Relaxed structures from a DFT study of AlH2(CH3) adsorbed on Al-terminated RuAl(100)

They can include metastable forms and reference structures, such as a clean host or a free molecule. Learned potentials proposed many of the starting structures, and made any amorphous part.

A slab (Al49CH5Ru36), relaxed in rev-vdW-DF2 with the first 48 atoms held:
91
Lattice="10.7907 0 0 -4.1503 9.9606 0 0 0 25" pbc="T T F"
Al 0 0 6
Al 4.15 0.83 6
Al 8.3 1.66 6
Al 1.66 2.49 6
Al 5.81 3.32 6
Al -0.83 4.15 6
Al 3.32 4.98 6
Al 7.471 5.81 6
Al 0.83 6.64 6
Al 4.98 7.471 6
Al -1.66 8.3 6
Al 2.49 9.131 6
Ru 2.075 0.415 7.496
Ru 6.225 1.245 7.496
Ru -0.415 2.075 7.496
Ru 3.735 2.905 7.496
Ru 7.886 3.735 7.496
Ru 1.245 4.565 7.496
Ru 5.395 5.395 7.496
Ru -1.245 6.225 7.496
Ru 2.905 7.056 7.496
Ru 7.055 7.886 7.496
Ru 0.415 8.716 7.496
Ru 4.565 9.546 7.496
Al 0 0 8.993
Al 4.15 0.83 8.993
Al 8.3 1.66 8.993
Al 1.66 2.49 8.993
Al 5.81 3.32 8.993
Al -0.83 4.15 8.993
Al 3.32 4.98 8.993
Al 7.471 5.81 8.993
Al 0.83 6.64 8.993
Al 4.98 7.471 8.993
Al -1.66 8.3 8.993
Al 2.49 9.131 8.993
Ru 2.075 0.415 10.489
Ru 6.225 1.245 10.489
Ru -0.415 2.075 10.489
Ru 3.735 2.905 10.489
Ru 7.886 3.735 10.489
Ru 1.245 4.565 10.489
Ru 5.395 5.395 10.489
Ru -1.245 6.225 10.489
Ru 2.905 7.056 10.489
Ru 7.055 7.886 10.489
Ru 0.415 8.716 10.489
Ru 4.565 9.546 10.489
Al 4.181 0.839 11.985
Al 8.274 1.658 12.005
Al 1.666 2.495 11.961
Al 5.819 3.295 12.005
Al -0.836 4.145 11.964
Al 3.323 4.97 11.958
Al 7.468 5.803 11.964
Al 0.829 6.638 11.955
Al 4.983 7.478 11.961
Al -1.663 8.299 11.955
Al 2.486 9.162 11.985
Al 6.63 9.96 11.958
Ru 2.059 0.409 13.493
Ru -0.402 2.077 13.518
Ru 3.751 2.907 13.52
Ru 7.876 3.722 13.525
Ru 1.243 4.568 13.521
Ru 5.392 5.408 13.518
Ru -1.242 6.23 13.499
Ru 2.906 7.038 13.493
Ru 7.059 7.885 13.521
Ru 0.413 8.713 13.505
Ru 4.561 9.561 13.52
Ru 6.235 1.26 13.855
Al 4.045 0.805 14.791
Al 1.675 2.495 14.774
Al -0.846 4.159 14.773
Al 3.316 4.971 14.783
Al 7.485 5.799 14.773
Al 0.823 6.642 14.783
Al 4.979 7.486 14.774
Al -1.656 8.295 14.783
Al 2.508 9.024 14.79
Al 6.634 9.953 14.783
Al 8.449 1.698 14.935
Al 5.788 3.472 14.935
Al 6.374 1.469 16.48
H 8.095 1.71 16.678
H 5.935 3.151 16.678
H 4.585 0.411 18.039
C 5.687 0.447 18.027
H 1.893 9.364 18.019
H 6.017 0.905 18.972

A slab (Al49CH5Ru36), relaxed in rev-vdW-DF2 with the first 48 atoms held:
91
Lattice="10.7907 0 0 -4.1503 9.9606 0 0 0 25" pbc="T T F"
Al 0 0 6
Al 4.15 0.83 6
Al 8.3 1.66 6
Al 1.66 2.49 6
Al 5.81 3.32 6
Al -0.83 4.15 6
Al 3.32 4.98 6
Al 7.471 5.81 6
Al 0.83 6.64 6
Al 4.98 7.471 6
Al -1.66 8.3 6
Al 2.49 9.131 6
Ru 2.075 0.415 7.496
Ru 6.225 1.245 7.496
Ru -0.415 2.075 7.496
Ru 3.735 2.905 7.496
Ru 7.886 3.735 7.496
Ru 1.245 4.565 7.496
Ru 5.395 5.395 7.496
Ru -1.245 6.225 7.496
Ru 2.905 7.056 7.496
Ru 7.055 7.886 7.496
Ru 0.415 8.716 7.496
Ru 4.565 9.546 7.496
Al 0 0 8.993
Al 4.15 0.83 8.993
Al 8.3 1.66 8.993
Al 1.66 2.49 8.993
Al 5.81 3.32 8.993
Al -0.83 4.15 8.993
Al 3.32 4.98 8.993
Al 7.471 5.81 8.993
Al 0.83 6.64 8.993
Al 4.98 7.471 8.993
Al -1.66 8.3 8.993
Al 2.49 9.131 8.993
Ru 2.075 0.415 10.489
Ru 6.225 1.245 10.489
Ru -0.415 2.075 10.489
Ru 3.735 2.905 10.489
Ru 7.886 3.735 10.489
Ru 1.245 4.565 10.489
Ru 5.395 5.395 10.489
Ru -1.245 6.225 10.489
Ru 2.905 7.056 10.489
Ru 7.055 7.886 10.489
Ru 0.415 8.716 10.489
Ru 4.565 9.546 10.489
Al 0.002 0.002 11.962
Al 4.139 0.858 11.985
Al 8.301 1.659 11.955
Al 1.688 2.495 12.004
Al 5.78 3.32 11.985
Al -0.815 4.154 11.96
Al 3.326 4.953 12.004
Al 7.463 5.811 11.961
Al 0.832 6.625 11.96
Al 4.979 7.467 11.962
Al -1.664 8.307 11.961
Al 2.491 9.13 11.955
Ru 2.069 0.427 13.525
Ru 6.225 1.245 13.5
Ru -0.426 2.073 13.516
Ru 7.905 3.742 13.495
Ru 1.264 4.553 13.519
Ru 5.381 5.396 13.525
Ru -1.253 6.231 13.52
Ru 2.903 7.066 13.516
Ru 7.055 7.886 13.507
Ru 0.416 8.694 13.495
Ru 4.563 9.547 13.513
Ru 3.723 2.913 13.858
Al 4.173 0.721 14.791
Al 8.294 1.657 14.777
Al 5.919 3.341 14.791
Al -0.807 4.164 14.773
Al 7.456 5.813 14.779
Al 0.826 6.614 14.773
Al 4.986 7.476 14.783
Al -1.668 8.312 14.779
Al 2.491 9.138 14.777
Al 6.637 9.953 14.783
Al 1.51 2.464 14.935
Al 3.287 5.129 14.935
Al 3.511 3.055 16.481
H 1.828 2.617 16.678
H 3.268 4.776 16.678
H 4.596 1.27 18.024
C 4.534 2.371 18.027
H 5.568 2.752 18.036
H 4.058 2.676 18.973

A slab (Al49CH5Ru36), relaxed in rev-vdW-DF2 with the first 48 atoms held:
91
Lattice="10.7907 0 0 -4.1503 9.9606 0 0 0 25" pbc="T T F"
Al 0 0 6
Al 4.15 0.83 6
Al 8.3 1.66 6
Al 1.66 2.49 6
Al 5.81 3.32 6
Al -0.83 4.15 6
Al 3.32 4.98 6
Al 7.471 5.81 6
Al 0.83 6.64 6
Al 4.98 7.471 6
Al -1.66 8.3 6
Al 2.49 9.131 6
Ru 2.075 0.415 7.496
Ru 6.225 1.245 7.496
Ru -0.415 2.075 7.496
Ru 3.735 2.905 7.496
Ru 7.886 3.735 7.496
Ru 1.245 4.565 7.496
Ru 5.395 5.395 7.496
Ru -1.245 6.225 7.496
Ru 2.905 7.056 7.496
Ru 7.055 7.886 7.496
Ru 0.415 8.716 7.496
Ru 4.565 9.546 7.496
Al 0 0 8.993
Al 4.15 0.83 8.993
Al 8.3 1.66 8.993
Al 1.66 2.49 8.993
Al 5.81 3.32 8.993
Al -0.83 4.15 8.993
Al 3.32 4.98 8.993
Al 7.471 5.81 8.993
Al 0.83 6.64 8.993
Al 4.98 7.471 8.993
Al -1.66 8.3 8.993
Al 2.49 9.131 8.993
Ru 2.075 0.415 10.489
Ru 6.225 1.245 10.489
Ru -0.415 2.075 10.489
Ru 3.735 2.905 10.489
Ru 7.886 3.735 10.489
Ru 1.245 4.565 10.489
Ru 5.395 5.395 10.489
Ru -1.245 6.225 10.489
Ru 2.905 7.056 10.489
Ru 7.055 7.886 10.489
Ru 0.415 8.716 10.489
Ru 4.565 9.546 10.489
Al 0.002 0.027 11.999
Al 4.129 0.825 11.961
Al 8.331 1.665 11.982
Al 1.639 2.487 12
Al 5.815 3.326 11.954
Al -0.816 4.127 11.999
Al 3.307 4.978 11.965
Al 7.47 5.819 11.96
Al 0.828 6.631 11.967
Al 4.984 7.467 11.958
Al -1.661 8.305 11.97
Al 2.492 9.128 11.956
Ru 2.057 0.416 13.543
Ru 6.214 1.24 13.485
Ru 3.755 2.909 13.509
Ru 7.895 3.744 13.492
Ru 5.393 5.398 13.515
Ru -1.249 6.227 13.525
Ru 2.905 7.061 13.502
Ru 7.052 7.884 13.529
Ru 0.425 8.712 13.522
Ru 4.578 9.543 13.496
Ru 1.231 4.557 13.551
Ru -0.402 2.08 13.736
Al 4.143 0.821 14.767
Al 8.219 1.645 14.807
Al 5.835 3.323 14.771
Al 3.315 4.99 14.77
Al 7.461 5.799 14.78
Al 0.839 6.635 14.783
Al 4.967 7.475 14.784
Al -1.655 8.309 14.779
Al 2.514 9.136 14.776
Al 1.794 2.515 14.879
Al -0.882 4.248 14.936
Al 6.631 9.856 14.937
Al -0.254 2.111 16.343
H 10.592 0.364 16.678
H -0.882 3.744 16.677
H 2.611 2.558 16.901
C 1.563 2.5 17.265
H 1.401 3.446 17.803
H 1.597 1.667 17.988
